Relaxed structures from a DFT study of interstitial H at the 1/2⟨110⟩ 60° dislocation in Cu (Fm-3m)

They can include metastable forms and reference structures, such as a clean host or a free molecule. Learned potentials proposed many of the starting structures, and made any amorphous part.

The defect in the perfect supercell (Cu243H), relaxed in PBEsol with the first 33 atoms held:
244
Lattice="19.6389 0 1.2598 10.9105 18.5157 1.2598 0 0 7.559" pbc="T T T"
Cu 10.911 0 1.26
Cu 9.456 4.115 1.26
Cu 13.82 4.115 1.26
Cu 6.546 6.172 1.26
Cu 10.183 2.057 2.52
Cu 7.274 4.115 2.52
Cu 11.638 4.115 2.52
Cu 4.364 6.172 2.52
Cu 17.457 6.172 2.52
Cu 23.276 8.229 2.52
Cu 10.911 0 3.78
Cu 9.456 4.115 3.78
Cu 13.82 4.115 3.78
Cu 6.546 6.172 3.78
Cu 21.094 8.229 3.78
Cu 10.183 2.057 5.039
Cu 7.274 4.115 5.039
Cu 11.638 4.115 5.039
Cu 4.364 6.172 5.039
Cu 17.457 6.172 5.039
Cu 23.276 8.229 5.039
Cu 10.911 0 6.299
Cu 9.456 4.115 6.299
Cu 13.82 4.115 6.299
Cu 6.546 6.172 6.299
Cu 21.094 8.229 6.299
Cu 10.183 2.057 7.559
Cu 7.274 4.115 7.559
Cu 11.638 4.115 7.559
Cu 4.364 6.172 7.559
Cu 17.457 6.172 7.559
Cu 23.276 8.229 7.559
Cu 21.094 8.229 8.819
Cu 2.192 0.021 1.259
Cu 6.55 0.002 1.26
Cu 15.273 0 1.26
Cu 3.64 2.064 1.26
Cu 8.002 2.058 1.26
Cu 12.364 2.058 1.26
Cu 16.729 2.059 1.26
Cu 5.093 4.116 1.26
Cu 10.91 6.17 1.26
Cu 15.276 6.169 1.26
Cu 7.999 8.226 1.26
Cu 12.366 8.224 1.26
Cu 9.453 10.278 1.259
Cu 13.824 10.275 1.26
Cu 10.907 12.326 1.255
Cu 4.37 0.004 2.52
Cu 8.73 0.001 2.52
Cu 13.091 0.001 2.52
Cu 17.456 0.004 2.519
Cu 1.456 2.069 2.521
Cu 5.821 2.059 2.52
Cu 14.546 2.058 2.52
Cu 18.91 2.069 2.519
Cu 2.911 4.119 2.52
Cu 16.002 4.114 2.52
Cu 20.366 4.121 2.519
Cu 8.728 6.17 2.52
Cu 13.092 6.17 2.52
Cu 21.821 6.174 2.52
Cu 5.818 8.228 2.519
Cu 10.182 8.225 2.52
Cu 14.549 8.223 2.52
Cu 18.912 8.229 2.52
Cu 7.269 10.282 2.52
Cu 11.638 10.278 2.52
Cu 16.003 10.284 2.52
Cu 20.366 10.285 2.52
Cu 24.726 10.285 2.519
Cu 8.712 12.327 2.52
Cu 13.102 12.324 2.52
Cu 17.459 12.343 2.52
Cu 21.819 12.343 2.519
Cu 26.174 12.34 2.519
Cu 10.093 14.368 2.519
Cu 14.569 14.399 2.52
Cu 18.916 14.401 2.52
Cu 23.27 14.4 2.519
Cu 27.617 14.399 2.513
H 11.631 14.923 2.52
Cu 16.009 16.46 2.52
Cu 20.367 16.459 2.52
Cu 24.727 16.459 2.52
Cu 29.079 16.468 2.513
Cu 11.637 16.555 2.518
Cu 2.18 0.002 3.779
Cu 6.548 0 3.78
Cu 15.273 0 3.778
Cu 19.633 0.023 3.787
Cu 3.637 2.057 3.779
Cu 8.001 2.058 3.78
Cu 12.364 2.058 3.779
Cu 16.729 2.06 3.779
Cu 5.092 4.114 3.78
Cu 18.183 4.12 3.78
Cu 10.91 6.17 3.78
Cu 15.275 6.169 3.779
Cu 19.639 6.175 3.78
Cu 8 8.226 3.78
Cu 12.365 8.224 3.78
Cu 16.73 8.227 3.779
Cu 9.453 10.279 3.78
Cu 13.824 10.275 3.78
Cu 18.185 10.285 3.779
Cu 22.545 10.285 3.78
Cu 10.907 12.326 3.785
Cu 15.279 12.34 3.78
Cu 19.64 12.343 3.779
Cu 23.996 12.342 3.779
Cu 12.41 14.368 3.848
Cu 16.741 14.401 3.78
Cu 21.093 14.401 3.78
Cu 25.445 14.398 3.78
Cu 13.834 16.466 3.784
Cu 18.188 16.46 3.78
Cu 22.548 16.459 3.78
Cu 26.908 16.457 3.779
Cu 8.73 0.001 5.039
Cu 13.092 0.001 5.038
Cu 17.45 0.007 5.041
Cu 1.454 2.06 5.039
Cu 5.818 2.056 5.039
Cu 14.546 2.058 5.038
Cu 18.908 2.067 5.04
Cu 2.909 4.114 5.039
Cu 16.002 4.114 5.039
Cu 20.366 4.12 5.04
Cu 8.728 6.172 5.04
Cu 13.093 6.169 5.039
Cu 21.821 6.173 5.04
Cu 5.819 8.229 5.04
Cu 10.183 8.227 5.041
Cu 14.549 8.222 5.039
Cu 18.911 8.23 5.04
Cu 7.273 10.286 5.039
Cu 11.64 10.277 5.042
Cu 16.005 10.282 5.038
Cu 20.365 10.286 5.04
Cu 24.727 10.284 5.04
Cu 8.726 12.343 5.039
Cu 13.104 12.323 5.045
Cu 17.461 12.342 5.038
Cu 21.818 12.343 5.04
Cu 26.175 12.339 5.041
Cu 10.173 14.4 5.049
Cu 14.57 14.397 5.044
Cu 18.917 14.401 5.039
Cu 23.27 14.401 5.04
Cu 27.617 14.399 5.046
Cu 11.634 16.468 5.048
Cu 16.01 16.458 5.041
Cu 20.369 16.459 5.039
Cu 24.727 16.459 5.039
Cu 29.079 16.468 5.046
Cu 2.181 0.002 6.298
Cu 6.548 0.001 6.298
Cu 15.27 0.003 6.299
Cu 19.633 0.01 6.298
Cu 3.637 2.058 6.299
Cu 8.002 2.058 6.299
Cu 12.365 2.058 6.299
Cu 16.726 2.062 6.299
Cu 5.092 4.115 6.299
Cu 18.183 4.119 6.299
Cu 10.91 6.17 6.299
Cu 15.276 6.169 6.299
Cu 19.639 6.175 6.299
Cu 8.001 8.231 6.3
Cu 12.366 8.221 6.299
Cu 16.73 8.227 6.299
Cu 9.457 10.289 6.3
Cu 13.825 10.275 6.299
Cu 18.183 10.287 6.3
Cu 22.547 10.286 6.3
Cu 10.915 12.342 6.299
Cu 15.287 12.334 6.299
Cu 19.638 12.344 6.299
Cu 23.998 12.343 6.3
Cu 12.37 14.395 6.3
Cu 16.741 14.399 6.3
Cu 21.094 14.401 6.299
Cu 25.448 14.401 6.3
Cu 13.821 16.454 6.299
Cu 18.191 16.459 6.299
Cu 22.547 16.459 6.299
Cu 26.903 16.462 6.301
Cu 15.273 18.513 6.299
Cu 11.634 16.468 7.549
Cu 4.37 0.004 7.558
Cu 8.73 0.001 7.559
Cu 13.091 0.001 7.56
Cu 17.451 0.006 7.557
Cu 1.456 2.068 7.557
Cu 5.822 2.059 7.559
Cu 14.546 2.058 7.56
Cu 18.909 2.067 7.558
Cu 2.911 4.119 7.559
Cu 16.002 4.115 7.56
Cu 20.366 4.12 7.558
Cu 8.728 6.171 7.559
Cu 13.093 6.169 7.56
Cu 21.821 6.173 7.558
Cu 5.819 8.229 7.559
Cu 10.183 8.226 7.558
Cu 14.549 8.222 7.559
Cu 18.911 8.23 7.559
Cu 7.273 10.287 7.56
Cu 11.64 10.277 7.557
Cu 16.005 10.282 7.561
Cu 20.366 10.286 7.559
Cu 24.73 10.287 7.559
Cu 8.726 12.345 7.559
Cu 13.104 12.323 7.555
Cu 17.461 12.342 7.561
Cu 21.817 12.343 7.559
Cu 26.183 12.345 7.559
Cu 10.172 14.4 7.55
Cu 14.569 14.396 7.555
Cu 18.917 14.402 7.559
Cu 23.271 14.401 7.559
Cu 27.627 14.403 7.559
Cu 16.009 16.458 7.557
Cu 20.369 16.459 7.559
Cu 24.724 16.46 7.559
Cu 29.088 16.463 7.558
Cu 19.633 0.022 8.81
Cu 18.183 4.12 8.819
Cu 19.639 6.175 8.818
Cu 16.73 8.227 8.82
Cu 18.185 10.285 8.819
Cu 22.547 10.286 8.818
Cu 15.279 12.34 8.819
Cu 19.64 12.343 8.819
Cu 23.998 12.343 8.817
Cu 12.409 14.368 8.752
Cu 16.741 14.401 8.819
Cu 21.093 14.401 8.819
Cu 25.447 14.401 8.818
Cu 13.834 16.468 8.813
Cu 18.189 16.459 8.819
Cu 22.547 16.459 8.819
Cu 26.904 16.462 8.816
